Relaxed surfaces of LiAu (Pm-3m)

Miller indices refer to the conventional cell with roughly a = 3.1 Å. A slab's termination, or an adsorbate's site, needn't be the most stable one. Unless it was free, the lattice is the bulk crystal's, which may come from another functional.

A (110) slab (4 Au and 4 Li atoms), relaxed in r2SCAN:
8
Lattice="3.0934 0 0 0 4.3747 0 0 0 20.782" pbc="T T F"
Li 1.547 0 6.903
Au 0 2.187 7.248
Au 0 0 9.236
Li 1.547 2.187 9.36
Li 1.547 0 11.422
Au 0 2.187 11.546
Au 0 0 13.534
Li 1.547 2.187 13.879

A (110) slab with H added as an adsorbate (16 Au, 1 H and 16 Li atoms), relaxed in r2SCAN with the first 16 atoms held:
33
Lattice="6.1867 4.3747 0 -6.1867 4.3747 0 0 0 20.782" pbc="T T F"
Li -4.64 4.375 5.653
Li -1.547 4.375 5.653
Li 1.547 4.375 5.653
Li 4.64 4.375 5.653
Au -3.093 2.187 5.998
Au 0 2.187 5.998
Au 3.093 2.187 5.998
Au 0 6.562 5.998
Au 0 0 7.986
Au -3.093 4.375 7.986
Au 0 4.375 7.986
Au 3.093 4.375 7.986
Li -1.547 2.187 8.11
Li 1.547 2.187 8.11
Li -1.547 6.562 8.11
Li 1.547 6.562 8.11
Li -1.504 4.375 10.132
Li 1.547 4.375 10.149
Li 4.597 4.375 10.132
Li -4.64 4.375 10.246
Au -3.091 2.209 10.298
Au -0.002 2.166 10.298
Au -3.091 6.541 10.298
Au -0.002 6.583 10.298
Au -2.821 4.375 12.341
Au 0.072 4.375 12.302
Au 3.022 4.375 12.302
Au 5.914 4.375 12.341
Li 1.547 2.087 12.607
Li 1.547 6.663 12.607
Li -1.547 2.187 12.697
H -4.64 4.375 12.678
Li -1.547 6.562 12.697

A (110) slab with H added as an adsorbate (16 Au, 1 H and 16 Li atoms), relaxed in r2SCAN with the first 16 atoms held:
33
Lattice="6.1867 4.3747 0 -6.1867 4.3747 0 0 0 20.782" pbc="T T F"
Li -4.64 4.375 5.653
Li -1.547 4.375 5.653
Li 1.547 4.375 5.653
Li 4.64 4.375 5.653
Au -3.093 2.187 5.998
Au 0 2.187 5.998
Au 3.093 2.187 5.998
Au 0 6.562 5.998
Au 0 0 7.986
Au -3.093 4.375 7.986
Au 0 4.375 7.986
Au 3.093 4.375 7.986
Li -1.547 2.187 8.11
Li 1.547 2.187 8.11
Li -1.547 6.562 8.11
Li 1.547 6.562 8.11
Li -4.606 4.591 10.107
Li -1.581 4.591 10.107
Li 1.516 4.615 10.148
Li 4.67 4.615 10.148
Au 0.026 2.456 10.311
Au 3.093 2.453 10.27
Au -0.026 6.83 10.311
Au -3.093 2.34 10.371
Au 0.133 0.331 12.226
Au -3.093 4.675 12.246
Au -0.133 4.706 12.226
Au 3.093 4.742 12.299
Li -1.517 2.487 12.638
Li 1.517 6.862 12.638
Li 1.592 2.577 12.72
Li -1.592 6.952 12.72
H 3.093 3.625 13.561

A (110) slab (16 Au and 16 Li atoms), relaxed in r2SCAN with the first 16 atoms held:
32
Lattice="6.1867 4.3747 0 -6.1867 4.3747 0 0 0 20.782" pbc="T T F"
Li -4.64 4.375 5.653
Li -1.547 4.375 5.653
Li 1.547 4.375 5.653
Li 4.64 4.375 5.653
Au -3.093 2.187 5.998
Au 0 2.187 5.998
Au 3.093 2.187 5.998
Au 0 6.562 5.998
Au 0 0 7.986
Au -3.093 4.375 7.986
Au 0 4.375 7.986
Au 3.093 4.375 7.986
Li -1.547 2.187 8.11
Li 1.547 2.187 8.11
Li -1.547 6.562 8.11
Li 1.547 6.562 8.11
Li -4.641 4.264 10.16
Li -1.546 4.264 10.16
Li 1.547 4.264 10.159
Li 4.639 4.264 10.159
Au 0.001 2.069 10.301
Au -3.093 6.443 10.302
Au -0.001 6.444 10.301
Au 3.093 6.444 10.3
Au -3.093 4.245 12.269
Au 0.004 4.246 12.27
Au 3.093 4.246 12.271
Au -0.004 8.62 12.27
Li -1.546 2.062 12.645
Li 1.547 2.058 12.647
Li -1.547 6.433 12.647
Li 1.546 6.436 12.645

A (110) slab with S added as an adsorbate (16 Au, 16 Li and 1 S atoms), relaxed in r2SCAN with the first 16 atoms held:
33
Lattice="6.1867 4.3747 0 -6.1867 4.3747 0 0 0 20.782" pbc="T T F"
Li -4.64 4.375 5.653
Li -1.547 4.375 5.653
Li 1.547 4.375 5.653
Li 4.64 4.375 5.653
Au -3.093 2.187 5.998
Au 0 2.187 5.998
Au 3.093 2.187 5.998
Au 0 6.562 5.998
Au 0 0 7.986
Au -3.093 4.375 7.986
Au 0 4.375 7.986
Au 3.093 4.375 7.986
Li -1.547 2.187 8.11
Li 1.547 2.187 8.11
Li -1.547 6.562 8.11
Li 1.547 6.562 8.11
Li -1.494 4.375 10.09
Li 1.547 4.375 10.073
Li 4.587 4.375 10.09
Au 0.016 2.133 10.322
Au -3.109 2.242 10.322
Li -4.64 4.375 10.287
Au -3.109 6.508 10.322
Au 0.016 6.616 10.322
Au 0.112 4.375 12.204
Au 2.982 4.375 12.204
Au -2.674 4.375 12.355
Au 5.768 4.375 12.355
Li 1.547 2.137 12.753
Li -1.547 2.187 12.759
Li -1.547 6.562 12.759
Li 1.547 6.612 12.753
S -4.64 4.375 13.752

A (110) slab with S added as an adsorbate (16 Au, 16 Li and 1 S atoms), relaxed in r2SCAN with the first 16 atoms held:
33
Lattice="6.1867 4.3747 0 -6.1867 4.3747 0 0 0 20.782" pbc="T T F"
Li -4.64 4.375 5.653
Li -1.547 4.375 5.653
Li 1.547 4.375 5.653
Li 4.64 4.375 5.653
Au -3.093 2.187 5.998
Au 0 2.187 5.998
Au 3.093 2.187 5.998
Au 0 6.562 5.998
Au 0 0 7.986
Au -3.093 4.375 7.986
Au 0 4.375 7.986
Au 3.093 4.375 7.986
Li -1.547 2.187 8.11
Li 1.547 2.187 8.11
Li -1.547 6.562 8.11
Li 1.547 6.562 8.11
Li 1.588 4.679 10.119
Li 4.599 4.679 10.119
Li -4.672 4.692 10.158
Li -1.514 4.692 10.158
Au -3.093 2.54 10.323
Au -0.028 2.536 10.339
Au 3.093 2.455 10.282
Au 0.028 6.91 10.339
Au -0.179 0.402 12.211
Au 0.179 4.777 12.211
Au -3.093 4.934 12.239
Au 3.093 4.728 12.264
Li 1.528 2.537 12.747
Li -1.528 6.911 12.747
Li -1.567 2.596 13.01
Li 1.567 6.971 13.01
S -3.093 3.795 14.257

A (110) slab with S added as an adsorbate (16 Au, 16 Li and 1 S atoms), relaxed in r2SCAN with the first 16 atoms held:
33
Lattice="6.1867 4.3747 0 -6.1867 4.3747 0 0 0 20.782" pbc="T T F"
Li -4.64 4.375 5.653
Li -1.547 4.375 5.653
Li 1.547 4.375 5.653
Li 4.64 4.375 5.653
Au -3.093 2.187 5.998
Au 0 2.187 5.998
Au 3.093 2.187 5.998
Au 0 6.562 5.998
Au 0 0 7.986
Au -3.093 4.375 7.986
Au 0 4.375 7.986
Au 3.093 4.375 7.986
Li -1.547 2.187 8.11
Li 1.547 2.187 8.11
Li -1.547 6.562 8.11
Li 1.547 6.562 8.11
Li -4.498 4.375 10.091
Li -1.499 4.375 10.116
Li 1.499 4.375 10.116
Li 4.498 4.375 10.091
Au 0 2.174 10.263
Au 0 6.575 10.263
Au -3.093 2.187 10.456
Au 3.093 2.187 10.456
Au 0 0 11.93
Au -2.766 4.375 12.29
Au 0 4.375 12.345
Au 2.766 4.375 12.29
Li -1.481 1.856 13.169
Li 1.481 1.856 13.169
Li -1.481 6.893 13.169
Li 1.481 6.893 13.169
S 0 0 14.283
